Relaxed structures: Fm-3m TiN(100) on R-3m CaCN2(01-12)

9 cells of TiN(100) on 4 of CaCN2(01-12), with [01-2] along [4-1-3-1]; the film is strained by +1.8% and −3.9% in the plane and +0.6% along its normal. The learned potential PET-MAD placed the film on the substrate, for up to three pairs of terminations. DFT then relaxed up to 6 Å on each side of the interface, with the rest of the substrate held and the rest of the film rigid, and the same atoms of each slab alone.

The interface (28 C, 28 Ca, 110 N and 54 Ti atoms), relaxed in r2SCAN+rVV10:
220
Lattice="7.3338 5.3789 0 -7.3338 5.3789 0 0 0 44.8" pbc="T T F"
N -1.832 1.681 6.668
N 1.835 1.681 6.668
N -1.832 7.06 6.668
N 1.835 7.06 6.668
C -5.498 5.9 7.032
C -1.831 5.9 7.032
C 1.836 5.9 7.032
C 5.503 5.9 7.032
Ca -3.664 3.148 7.11
Ca 0.003 3.148 7.11
Ca 3.67 3.148 7.11
Ca 0.003 8.527 7.11
N -5.497 4.724 7.423
N -1.83 4.724 7.423
N 1.837 4.724 7.423
N 5.503 4.724 7.423
N -3.667 2.965 9.51
N 0 2.965 9.51
N 3.667 2.966 9.51
N 0 8.344 9.51
Ca -5.499 4.524 9.929
Ca -1.832 4.524 9.929
Ca 1.835 4.524 9.929
Ca 5.502 4.524 9.929
C 0 1.831 9.97
C -3.667 7.209 9.97
C 0 7.209 9.97
C 3.667 7.209 9.97
N 0.001 0.696 10.432
N -3.666 6.075 10.432
N 0.001 6.075 10.432
N 3.667 6.075 10.432
N -5.5 4.2 12.39
N -1.833 4.2 12.39
N 1.833 4.2 12.39
N 5.5 4.2 12.39
Ca 0 0.379 12.874
C -1.833 3.069 12.874
C 1.833 3.069 12.874
Ca -3.667 5.758 12.874
Ca 0 5.758 12.874
Ca 3.667 5.758 12.874
C -1.834 8.448 12.874
C 1.833 8.448 12.874
N -1.833 1.938 13.358
N 1.833 1.938 13.358
N -1.834 7.317 13.358
N 1.833 7.317 13.358
N 0 0.071 15.309
N -3.667 5.449 15.309
N 0 5.449 15.309
N 3.667 5.449 15.309
Ca -1.834 1.629 15.793
Ca 1.833 1.629 15.793
C -3.667 4.319 15.793
C 0 4.319 15.793
C 3.667 4.319 15.793
Ca -1.834 7.008 15.793
Ca 1.833 7.008 15.793
C 0 9.697 15.793
N -3.667 3.188 16.278
N 0 3.188 16.278
N 3.667 3.188 16.278
N 0 8.567 16.278
N -5.5 6.699 18.229
N -1.833 6.699 18.229
N 1.833 6.699 18.229
N 5.5 6.699 18.229
Ca -3.667 2.879 18.713
Ca 0 2.879 18.713
Ca 3.667 2.879 18.713
C -5.5 5.568 18.713
C -1.834 5.568 18.713
C 1.833 5.569 18.713
C 5.5 5.569 18.713
Ca 0 8.258 18.713
N -5.5 4.438 19.197
N -1.834 4.438 19.197
N 1.833 4.438 19.197
N 5.5 4.438 19.197
N -0.014 2.597 21.149
N -3.672 7.985 21.139
N -0.004 7.963 21.145
N 3.673 7.958 21.154
C -0.002 1.452 21.596
Ca -1.839 4.147 21.64
Ca 1.816 4.13 21.627
Ca -5.491 4.153 21.614
Ca 5.497 4.163 21.61
C 0.004 6.838 21.632
C 3.646 6.818 21.609
C -3.661 6.853 21.614
N 0.013 0.311 22.043
N -3.65 5.724 22.095
N 0.011 5.71 22.123
N 3.62 5.677 22.061
N -1.842 9.235 24.039
N 1.823 9.328 24.009
N 1.795 3.832 24.121
N -1.874 3.958 24.096
C -1.859 2.745 24.335
Ca -0.022 0.096 24.483
C 1.806 2.673 24.534
Ca 3.645 5.426 24.486
Ca -3.642 5.535 24.506
Ca 0.015 5.47 24.518
C -1.755 8.113 24.518
C 1.952 8.195 24.462
N -1.834 1.551 24.57
N 2.079 7.077 24.948
N 1.824 1.52 24.951
N -1.68 6.99 25.013
N -0.205 0.53 27.195
N -5.079 4.122 27.234
N -0.992 4.714 27.207
N 3.08 5.298 27.185
N -2.656 2.342 27.334
N -3.479 6.507 27.269
Ti -1.461 6.844 27.331
N 0.583 7.117 27.336
Ti 2.614 7.387 27.329
N -1.826 8.923 27.31
N 1.424 2.958 27.363
Ti -5.513 6.299 27.361
Ti -0.62 2.639 27.456
Ti 3.475 3.245 27.483
Ti -3.032 4.372 27.478
Ti 1.04 4.988 27.508
Ti 5.112 5.648 27.468
Ti 0.224 9.188 27.477
N -0.617 2.644 29.434
N 3.466 3.239 29.444
N -3.055 4.42 29.438
N 5.102 5.616 29.44
N -5.498 6.215 29.415
N -1.432 6.818 29.417
N 2.639 7.421 29.406
N 0.207 9.209 29.437
Ti -0.19 0.541 29.466
Ti -2.667 2.33 29.485
Ti 1.43 2.911 29.498
Ti -5.09 4.127 29.451
Ti -1.023 4.758 29.475
N 1.021 5.017 29.457
Ti 3.061 5.35 29.479
Ti -3.468 6.505 29.456
Ti 0.604 7.117 29.471
Ti -1.824 8.883 29.478
Ti -0.61 2.622 31.531
Ti 3.467 3.225 31.535
Ti -3.058 4.428 31.532
Ti 1.015 5.033 31.539
Ti 5.089 5.636 31.531
Ti -5.502 6.231 31.529
Ti -1.429 6.819 31.54
Ti 2.647 7.406 31.532
Ti 0.206 9.207 31.532
N -0.204 0.541 31.588
N -2.651 2.34 31.599
N 1.427 2.939 31.605
N -5.092 4.128 31.585
N -1.021 4.722 31.59
N 3.054 5.321 31.593
N -3.465 6.518 31.589
N 0.608 7.119 31.595
N -1.831 8.915 31.597
Ti -0.205 0.544 33.702
Ti -2.65 2.337 33.702
N -0.611 2.634 33.672
Ti 1.425 2.935 33.702
N 3.463 3.232 33.672
Ti -5.094 4.13 33.702
N -3.056 4.427 33.672
Ti -1.02 4.728 33.702
N 1.018 5.025 33.672
Ti 3.054 5.326 33.702
N 5.093 5.623 33.672
N -5.5 6.22 33.672
Ti -3.464 6.521 33.702
N -1.426 6.818 33.672
Ti 0.61 7.119 33.702
N 2.648 7.416 33.672
Ti -1.835 8.912 33.702
N 0.204 9.209 33.672
N -0.204 0.542 35.81
N -2.649 2.335 35.81
Ti -0.613 2.634 35.79
N 1.425 2.933 35.81
Ti 3.461 3.232 35.79
N -5.093 4.128 35.81
Ti -3.058 4.427 35.79
N -1.019 4.726 35.81
Ti 1.016 5.025 35.79
N 3.055 5.323 35.81
Ti 5.091 5.623 35.79
Ti -5.503 6.22 35.79
N -3.464 6.518 35.81
Ti -1.428 6.818 35.79
N 0.61 7.116 35.81
Ti 2.646 7.416 35.79
N -1.834 8.909 35.81
Ti 0.201 9.209 35.79
Ti -0.204 0.542 37.8
Ti -2.649 2.335 37.8
Ti 1.426 2.933 37.8
Ti -5.093 4.128 37.8
Ti -1.019 4.726 37.8
Ti 3.055 5.323 37.8
Ti -3.463 6.519 37.8
Ti 0.611 7.116 37.8
Ti -1.834 8.909 37.8
N -0.611 2.636 37.994
N 3.463 3.234 37.994
N -3.056 4.429 37.994
N 1.019 5.027 37.994
N 5.093 5.624 37.994
N -5.5 6.222 37.994
N -1.426 6.819 37.994
N 2.648 7.417 37.994
N 0.204 9.21 37.994

The strained slab of Fm-3m TiN(100) alone (54 N and 54 Ti atoms), relaxed in r2SCAN+rVV10:
108
Lattice="7.3338 5.3789 0 -7.3338 5.3789 0 0 0 24" pbc="T T F"
N -0.245 0.615 6.641
N -2.69 2.407 6.641
N 1.384 3.005 6.641
N -5.135 4.201 6.641
N -1.06 4.798 6.641
N 3.014 5.396 6.641
N -3.505 6.591 6.641
N 0.57 7.189 6.641
N -1.875 8.982 6.641
Ti -0.653 2.706 6.825
Ti 3.421 3.304 6.825
Ti -3.097 4.499 6.825
Ti 0.977 5.097 6.825
Ti 5.051 5.695 6.825
Ti -5.542 6.292 6.825
Ti -1.468 6.89 6.825
Ti 2.607 7.487 6.825
Ti 0.162 9.28 6.825
N -0.653 2.706 8.807
N 3.422 3.304 8.807
N -3.097 4.499 8.807
N 0.977 5.097 8.807
N 5.051 5.694 8.807
N -5.542 6.292 8.807
N -1.468 6.89 8.807
N 2.607 7.487 8.807
N 0.162 9.28 8.807
Ti -0.245 0.614 8.857
Ti -2.69 2.407 8.857
Ti 1.385 3.005 8.857
Ti -5.134 4.2 8.857
Ti -1.06 4.798 8.857
Ti 3.014 5.396 8.857
Ti -3.505 6.591 8.857
Ti 0.57 7.189 8.857
Ti -1.875 8.982 8.857
Ti -0.652 2.706 10.906
Ti 3.422 3.304 10.906
Ti -3.097 4.499 10.906
Ti 0.978 5.096 10.906
Ti 5.052 5.694 10.906
Ti -5.541 6.292 10.906
Ti -1.467 6.89 10.906
Ti 2.607 7.487 10.906
Ti 0.163 9.28 10.906
N -0.245 0.614 10.973
N -2.689 2.407 10.973
N 1.385 3.005 10.973
N -5.134 4.2 10.973
N -1.06 4.798 10.973
N 3.015 5.396 10.973
N -3.505 6.591 10.973
N 0.57 7.188 10.973
N -1.875 8.981 10.973
N -0.652 2.706 13.048
N 3.423 3.303 13.048
N -3.096 4.498 13.048
N 0.978 5.096 13.048
N 5.052 5.694 13.048
N -5.541 6.291 13.048
N -1.467 6.889 13.048
N 2.608 7.487 13.048
N 0.163 9.28 13.048
Ti -0.245 0.615 13.078
Ti -2.69 2.408 13.078
Ti 1.384 3.006 13.078
Ti -5.135 4.201 13.078
Ti -1.06 4.799 13.078
Ti 3.014 5.397 13.078
Ti -3.505 6.592 13.078
Ti 0.569 7.19 13.078
Ti -1.875 8.983 13.078
N -0.245 0.613 15.186
N -2.689 2.406 15.186
Ti -0.654 2.705 15.166
N 1.385 3.004 15.186
Ti 3.42 3.303 15.166
N -5.134 4.199 15.186
Ti -3.098 4.498 15.166
N -1.06 4.797 15.186
Ti 0.976 5.096 15.166
N 3.015 5.394 15.186
Ti 5.05 5.694 15.166
Ti -5.543 6.291 15.166
N -3.504 6.59 15.186
Ti -1.469 6.889 15.166
N 0.57 7.187 15.186
Ti 2.606 7.487 15.166
N -1.875 8.98 15.186
Ti 0.161 9.28 15.166
Ti -0.244 0.613 17.176
Ti -2.689 2.406 17.176
Ti 1.385 3.004 17.176
Ti -5.134 4.199 17.176
Ti -1.059 4.797 17.176
Ti 3.015 5.394 17.176
Ti -3.504 6.59 17.176
Ti 0.57 7.187 17.176
Ti -1.874 8.98 17.176
N -0.651 2.707 17.37
N 3.423 3.305 17.37
N -3.096 4.5 17.37
N 0.978 5.098 17.37
N 5.053 5.695 17.37
N -5.541 6.293 17.37
N -1.466 6.891 17.37
N 2.608 7.488 17.37
N 0.163 9.281 17.37
